Relaxed structures from a DFT study of the aqueous cleavage of the Si-O bond of Si(OH)F2-OSi(OH)3 (a cluster model of SiO2) by HF with H3O⁺; 3 further explicit waters, its parts already together

They can include metastable forms and fragments. Learned potentials proposed many of the starting structures.

The reactants' complex (3 F, 14 H, 9 O and 2 Si atoms, charge +1, singlet), relaxed in B3LYP-D4 in a continuum of water:
28
pbc="F F F"
O 1.413 -0.098 -1.25
Si 1.779 0.831 0.034
O 2.311 -0.026 1.324
O 2.863 1.889 -0.545
O 0.453 1.591 0.604
Si -1.105 1.87 0.804
O -2.078 0.644 0.421
F -1.378 2.196 2.337
F -1.498 3.186 -0.003
F -2.122 -0.282 -2.025
O 0.509 -1.232 3.019
O -0.345 -2.119 -0.952
O -1.336 -1.786 1.42
O -0.361 0.916 -3.028
H 0.866 -0.918 -1.118
H 3.14 -0.526 1.259
H 3.228 2.582 0.026
H -2.158 0.319 -0.519
H -1.321 0.282 -2.549
H -0.566 -1.562 2.112
H 1.201 -0.771 2.487
H 0.216 -0.588 3.684
H -1.061 -1.708 -1.482
H -0.186 -2.999 -1.331
H -0.9 -2.046 0.538
H -1.779 -0.923 1.21
H 0.43 0.6 -2.519
H -0.213 0.677 -3.959

The products' complex (3 F, 14 H, 9 O and 2 Si atoms, charge +1, singlet), relaxed in B3LYP-D4 in a continuum of water:
28
pbc="F F F"
O 1.468 -2.281 2.953
Si 1.099 -1.221 1.777
O 2.29 -1.426 0.692
O 0.975 0.322 2.35
O -0.349 -1.508 1.06
Si 0.672 1.267 -2.345
O 0.031 2.388 -1.27
F 1.352 0.452 -1.025
F -0.024 2.069 -3.662
F 2.163 1.524 -2.957
O -0.624 2.023 1.16
O -0.133 -0.156 -2.753
O -2.461 0.167 1.265
O -0.513 -2.22 -1.401
H 0.89 -2.365 3.726
H 2.21 -0.853 -0.096
H 1.661 0.68 2.937
H -0.49 3.101 -1.671
H -1.146 -0.936 1.22
H 0.084 1.473 1.621
H -0.335 2.167 0.179
H -1.435 1.418 1.157
H -0.708 -0.112 -3.532
H 0.179 -2.877 -1.6
H -3.006 0.16 2.07
H -3.084 0.073 0.525
H -0.439 -1.974 -0.409
H -0.325 -1.355 -1.972

An intermediate (3 F, 14 H, 9 O and 2 Si atoms, charge +1, singlet), relaxed in B3LYP-D4 in a continuum of water:
28
pbc="F F F"
O -1.805 0.419 -3.008
Si -0.589 0.282 -1.932
O 0.712 -0.254 -2.775
O -0.3 1.718 -1.175
O -0.796 -0.785 -0.75
Si -1.774 -1.273 0.487
O -2.124 -0.232 1.767
F -3.191 -0.802 -0.306
F -2.281 -2.821 0.489
F -0.393 -1.777 1.392
O 2.766 -1.385 -1.349
O 1.217 1.663 1.072
O -0.397 1.13 2.983
O 1.99 -0.831 0.975
H -2.66 0.775 -2.719
H 0.971 0.188 -3.598
H -0.252 2.533 -1.699
H -1.121 0.533 2.519
H 1.099 -1.258 1.124
H 0.07 0.584 3.643
H 2.065 -1.037 -1.951
H 2.799 -2.342 -1.506
H 1.831 2.411 1.155
H 0.69 1.801 0.242
H 0.282 1.4 2.257
H 1.813 0.164 0.994
H 2.318 -1.087 0.009
H -2.941 0.283 1.66

An intermediate (3 F, 14 H, 9 O and 2 Si atoms, charge +1, singlet), relaxed in B3LYP-D4 in a continuum of water:
28
pbc="F F F"
O 0.147 1.996 0.943
Si -1.159 1.056 0.664
O -1.271 -0.038 1.87
O -2.551 1.885 0.599
O -0.786 0.322 -0.784
Si -1.5 -1.236 -1.54
O -2.631 -1.16 -0.351
F -1.601 -0.411 -2.928
F -2.093 -2.628 -2.225
F -0.031 -1.919 -1.299
O 2.599 1.17 -0.015
O 1.039 -1.374 2.618
O 0.966 1.344 -2.176
O 2.086 -1.314 0.343
H 0.086 2.741 1.562
H -1.958 -0.717 1.75
H -2.705 2.536 -0.103
H -3.285 -1.876 -0.332
H 1.374 -1.523 -0.303
H 1.882 1.615 0.492
H 3.442 1.544 0.286
H 1.769 1.327 -1.603
H 0.166 -0.938 2.477
H 0.842 -2.273 2.926
H -0.011 0.777 -1.414
H 1.173 0.806 -2.958
H 2.353 -0.334 0.196
H 1.656 -1.38 1.306

An intermediate (3 F, 14 H, 9 O and 2 Si atoms, charge +1, singlet), relaxed in B3LYP-D4 in a continuum of water:
28
pbc="F F F"
O 1.341 1.161 -2.273
Si 1.755 0.023 -1.2
O 2.261 0.646 0.25
O 2.951 -0.806 -1.93
O 0.495 -0.882 -0.735
Si -0.839 -1.725 -1.143
O -1.641 -1.255 0.5
F -0.299 -2.229 -2.632
F -0.967 -3.249 -0.607
F -2.095 -0.942 -1.807
O 0.526 0.812 2.178
O -1.584 1.382 0.811
O -0.993 2.396 -1.633
O -0.086 -1.693 2.658
H 0.508 1.669 -2.098
H 3.025 1.243 0.279
H 3.44 -1.478 -1.433
H -0.953 3.366 -1.668
H -1.128 -1.541 1.305
H 0.341 -0.145 2.451
H 0.648 -2.322 2.55
H -0.313 1.128 1.685
H -1.397 1.815 -0.064
H -2.311 1.875 1.222
H -1.69 2.15 -2.265
H -0.497 -1.911 3.511
H -1.756 -0.265 0.61
H 1.26 0.775 1.478
